Relaxed structures from a DFT study of the aqueous cleavage of the Si-N bond of Si(NH2)2F-NHSiH3 (a cluster model of silicon nitride) by NH2OH (by its O); 3 further explicit waters

They can include metastable forms and fragments. Learned potentials proposed many of the starting structures.

The reactants' complex (1 F, 17 H, 4 N, 4 O and 2 Si atoms, singlet), relaxed in B3LYP-D4 in a continuum of water:
28
pbc="F F F"
N 1.587 0.14 -0.248
Si 1.135 1.756 0.133
N -0.086 2.197 -0.972
F 2.475 2.682 0.027
N 0.61 2.008 1.736
Si -0.863 1.579 2.55
O 0.297 -1.931 1.089
N -1.119 -1.823 0.924
O 0.179 -1.203 -2.832
O 1.025 -3.395 -1.297
O -1.777 -0.17 -1.225
H 0.685 -1.131 0.631
H 2.525 -0.15 0.037
H 0.109 2.126 -1.972
H -0.62 3.045 -0.784
H 1.317 2.426 2.345
H -1.934 1.434 1.539
H -1.213 2.649 3.517
H -0.755 0.302 3.304
H -1.432 -2.761 0.657
H -1.504 -1.655 1.859
H 1.431 -0.163 -1.213
H -0.164 -1.386 -3.719
H -0.592 -0.842 -2.319
H 0.852 -3.039 -0.403
H 0.738 -2.664 -1.889
H -1.583 -0.717 -0.414
H -1.321 0.686 -1.063

The products' complex (1 F, 17 H, 4 N, 4 O and 2 Si atoms, singlet), relaxed in B3LYP-D4 in a continuum of water:
28
pbc="F F F"
N 1.378 -0.415 -1.817
Si 0.036 -1.139 -1.043
N -0.772 -1.44 -2.85
F -0.1 -2.786 -0.887
N 1.056 1.892 1.162
Si 1.253 2.939 -0.207
O 0.857 -0.994 0.497
N 0.352 -1.726 1.616
O -1.391 -0.378 -0.671
O -1.714 1.392 1.45
O -1.942 -0.965 2.902
H 1.397 -0.116 -2.786
H 2.194 -0.106 -1.299
H -1.686 -1.893 -2.766
H -0.199 -2.04 -3.45
H 1.582 2.144 2
H 0.141 2.703 -1.158
H 2.532 2.769 -0.952
H 1.194 4.336 0.291
H -2.707 -1.427 2.529
H -0.758 1.649 1.495
H -1.15 -1.294 2.372
H 0.442 -2.721 1.377
H -0.929 -0.566 -3.36
H 1.049 -1.565 2.349
H -1.435 0.208 0.121
H 1.144 0.881 0.992
H -1.826 0.658 2.096

An intermediate (1 F, 17 H, 4 N, 4 O and 2 Si atoms, singlet), relaxed in B3LYP-D4 in a continuum of water:
28
pbc="F F F"
N -1.517 1.423 -0.402
Si 0.338 0.773 -0.294
N 0.028 0.186 1.331
F 1.962 0.138 -0.238
N 0.956 2.357 -0.625
Si 2.617 2.822 -0.727
O -1.36 -2.16 1.238
N -0.606 -3.135 0.516
O -0.082 -0.255 -1.554
O -3.325 -0.91 -0.21
O 2.155 -2.604 0.305
H -2.203 0.654 -0.295
H -1.745 2.133 0.301
H -0.642 0.704 1.899
H 0.862 0.02 1.894
H 0.294 3.118 -0.76
H 3.378 2.574 0.525
H 2.64 4.286 -0.989
H 3.354 2.155 -1.833
H -0.778 -1.334 1.275
H -0.753 -4.014 1.019
H -1.073 -3.248 -0.39
H 1.18 -2.787 0.378
H 0.636 -0.835 -1.844
H -4.116 -0.82 0.343
H -2.692 -1.44 0.333
H -1.707 1.849 -1.315
H 2.198 -1.649 0.117

An intermediate (1 F, 17 H, 4 N, 4 O and 2 Si atoms, singlet), relaxed in B3LYP-D4 in a continuum of water:
28
pbc="F F F"
N -0.299 0.568 -1.841
Si -0.001 0.006 0.035
N 0.284 -0.38 1.958
F -1.303 1.032 0.486
N -1.136 -1.364 -0.137
Si -2.827 -1.353 0.09
O 1.001 1.5 0.257
N 2.414 1.39 0.09
O 1.37 -0.949 -0.406
O 0.464 3.176 2.28
O 1.25 -2.176 -2.799
H -1.266 0.864 -1.996
H -0.115 -0.206 -2.485
H -0.503 -0.053 2.524
H 1.126 0.056 2.346
H -0.724 -2.259 -0.39
H -3.35 -2.722 -0.181
H -3.262 -0.99 1.471
H -3.556 -0.421 -0.819
H 1.314 -1.769 -1.894
H 0.606 2.547 1.523
H 2.833 1.668 0.983
H 2.676 2.116 -0.583
H 0.364 -1.387 2.116
H 2.161 -0.362 -0.357
H -0.457 3.034 2.545
H 0.3 1.348 -2.123
H 0.634 -2.916 -2.693

An intermediate (1 F, 17 H, 4 N, 4 O and 2 Si atoms, singlet), relaxed in B3LYP-D4 in a continuum of water:
28
pbc="F F F"
N -0.806 -0.927 -1.865
Si -0.521 0.445 -0.818
N -1.815 1.519 -0.306
F -0.052 1.454 -2.127
N 1.039 0.633 -0.082
Si 2.372 1.521 -0.716
O -1.251 2.261 2.274
N -1.093 0.938 2.782
O 1.386 -2.617 -1.615
O -1.074 -0.688 0.665
O 0.536 -2.79 0.975
H -1.524 -1.592 -1.579
H -0.935 -0.704 -2.851
H -2.008 2.287 -0.948
H -2.701 1.068 -0.073
H 1.217 0.153 0.797
H 2.847 1.027 -2.036
H 2.105 2.977 -0.866
H 3.496 1.37 0.248
H -1.44 2.115 1.295
H -1.824 0.804 3.489
H -0.201 0.927 3.286
H 0.924 -2.833 0.063
H 0.642 -1.965 -1.782
H -1.094 -0.154 1.542
H 2.198 -2.092 -1.674
H -0.508 -1.5 0.819
H 0.082 -3.637 1.103

An intermediate (1 F, 17 H, 4 N, 4 O and 2 Si atoms, singlet), relaxed in B3LYP-D4 in a continuum of water:
28
pbc="F F F"
N 0.527 -0.748 -2.412
Si 0.148 0.173 -0.968
N 1.481 0.804 0.043
F 0.239 1.655 -1.896
N -1.496 0.598 -0.461
Si -2.731 -0.591 -0.174
O 0.45 2.231 1.959
N -0.743 1.532 2.184
O 3.311 -1.197 -2.398
O 0.01 -1.298 0.037
O -0.005 -1.098 2.713
H 0.172 -1.702 -2.47
H 0.387 -0.28 -3.306
H 2.112 1.44 -0.446
H 2.041 0.089 0.509
H -1.848 1.441 -0.916
H -4.04 0.101 -0.339
H -2.71 -1.737 -1.119
H -2.688 -1.127 1.209
H 0.924 1.676 1.182
H -1.351 2.103 2.783
H -0.541 0.601 2.631
H 3.672 -0.57 -1.753
H 2.328 -1.022 -2.392
H -1.216 1.328 1.261
H 0.618 -2.011 -0.199
H 0.913 -1.16 3.015
H 0.035 -1.23 1.723

An intermediate (1 F, 17 H, 4 N, 4 O and 2 Si atoms, singlet), relaxed in B3LYP-D4 in a continuum of water:
28
pbc="F F F"
N -2.615 0.448 -1.746
Si -1.221 -0.157 -0.49
N 0.114 -0.54 0.851
F -1.674 1.134 0.443
N -2.049 -1.65 -0.257
Si -1.843 -2.99 0.827
O 2.144 1.186 0.454
N 2.325 0.791 -0.907
O -0.113 0.127 -1.658
O 0.476 3.225 0.548
O 4.454 1.395 1.633
H -2.662 -0.13 -2.592
H -2.415 1.402 -2.062
H 0.899 0.19 0.815
H 0.592 -1.436 0.715
H -2.858 -1.794 -0.863
H -2.908 -3.973 0.523
H -0.513 -3.636 0.664
H -1.947 -2.574 2.251
H 3.548 1.296 1.183
H -0.391 2.791 0.564
H 3.072 0.087 -0.934
H 2.694 1.598 -1.424
H -0.245 -0.535 1.81
H 0.873 0.326 -1.418
H 1.126 2.457 0.499
H -3.557 0.465 -1.342
H 4.695 0.5 1.912

An intermediate (1 F, 17 H, 4 N, 4 O and 2 Si atoms, singlet), relaxed in B3LYP-D4 in a continuum of water:
28
pbc="F F F"
N -1.356 1.356 -0.421
Si -0.296 -0.229 -0.106
N 0.588 0.633 1.37
F -1.49 -0.74 0.997
N 0.718 -1.901 0.351
Si -0.052 -3.09 1.468
O -1.168 -1.116 -1.344
N -0.637 -1.073 -2.671
O 0.976 0.304 -1.12
O -0.026 3.26 1.065
O 1.764 2.991 -0.883
H -1.31 1.632 -1.405
H -2.343 1.19 -0.208
H 1.606 0.539 1.32
H 0.297 0.262 2.279
H 0.899 -2.357 -0.552
H -0.196 -2.45 2.789
H -1.333 -3.524 0.885
H 0.871 -4.245 1.57
H 1.146 3.214 -0.126
H 1.656 -1.66 0.692
H -1.386 -0.698 -3.26
H -0.52 -2.049 -2.957
H 0.392 1.683 1.386
H 0.768 -0.023 -2.025
H -0.081 3.857 1.823
H -1.044 2.186 0.141
H 1.555 2.048 -1.058

An intermediate (1 F, 17 H, 4 N, 4 O and 2 Si atoms, singlet), relaxed in B3LYP-D4 in a continuum of water:
28
pbc="F F F"
N -1.461 1.326 -0.447
Si -0.3 -0.224 -0.066
N 0.46 0.623 1.343
F -1.57 -0.802 0.938
N 0.713 -1.947 0.336
Si -0.038 -3.093 1.493
O -1.144 -1.13 -1.362
N -0.565 -1.115 -2.667
O 0.955 0.316 -1.118
O 0.268 3.331 1.387
O 1.517 3 -1.144
H -0.953 2.087 -0.905
H -2.234 1.064 -1.063
H 1.479 0.568 1.335
H 0.154 0.266 2.249
H 0.871 -2.416 -0.563
H -0.208 -2.411 2.789
H -1.307 -3.582 0.923
H 0.894 -4.235 1.663
H 1.133 3.259 -0.279
H 1.65 -1.682 0.659
H -1.283 -0.739 -3.293
H -0.446 -2.095 -2.938
H 0.314 2.313 1.422
H 0.76 -0.06 -2.009
H 0.859 3.636 2.091
H -1.873 1.716 0.404
H 1.355 2.024 -1.177

An intermediate (1 F, 17 H, 4 N, 4 O and 2 Si atoms, singlet), relaxed in B3LYP-D4 in a continuum of water:
28
pbc="F F F"
N -2.149 1.069 -0.987
Si -0.73 0.343 0.21
N 0.621 -0.116 1.565
F -0.857 1.791 1.009
N -1.796 -0.926 0.712
Si -1.672 -2.214 1.862
O 2.458 1.757 -0.79
N 2.739 1.681 0.61
O 0.335 0.244 -0.985
O 1.769 -2 -1.092
O -0.136 0.336 -3.579
H -1.815 1.922 -1.445
H -3.02 1.316 -0.507
H 1.012 -1.057 1.467
H 0.34 0.002 2.543
H -2.678 -0.973 0.202
H -2.91 -3.023 1.765
H -0.497 -3.089 1.605
H -1.528 -1.712 3.255
H -0.292 1.266 -3.797
H 2.424 -1.921 -0.384
H 2.75 2.647 0.951
H 3.704 1.346 0.689
H 1.422 0.535 1.393
H 1.637 1.183 -0.904
H 1.238 -1.153 -1.04
H -2.393 0.419 -1.742
H 0.022 0.327 -2.587

An intermediate (1 F, 17 H, 4 N, 4 O and 2 Si atoms, singlet), relaxed in B3LYP-D4 in a continuum of water:
28
pbc="F F F"
N -1.953 -1.215 -0.532
Si -0.659 0.168 0.014
N -0.875 0.958 -1.82
F -2.04 1.126 0.406
N 0.387 1.772 0.52
Si 0.872 1.792 2.254
O -0.684 -0.351 1.702
N -0.005 -1.557 2.069
O 0.663 -0.672 -0.486
O 0.314 -2.757 -1.915
O 2.684 0.72 -1.196
H -1.506 -1.945 -1.102
H -2.753 -0.854 -1.059
H -1.703 1.55 -1.933
H -0.926 0.225 -2.533
H 1.238 1.793 -0.064
H -0.308 1.976 3.117
H 1.731 2.999 2.396
H 1.696 0.613 2.566
H 3.398 0.531 -0.571
H -0.13 2.631 0.297
H -0.691 -2.31 1.945
H 0.689 -1.703 1.325
H -0.064 1.527 -2.08
H 0.501 -1.93 -1.328
H 0.565 -3.517 -1.371
H -2.346 -1.678 0.292
H 1.905 0.108 -0.913
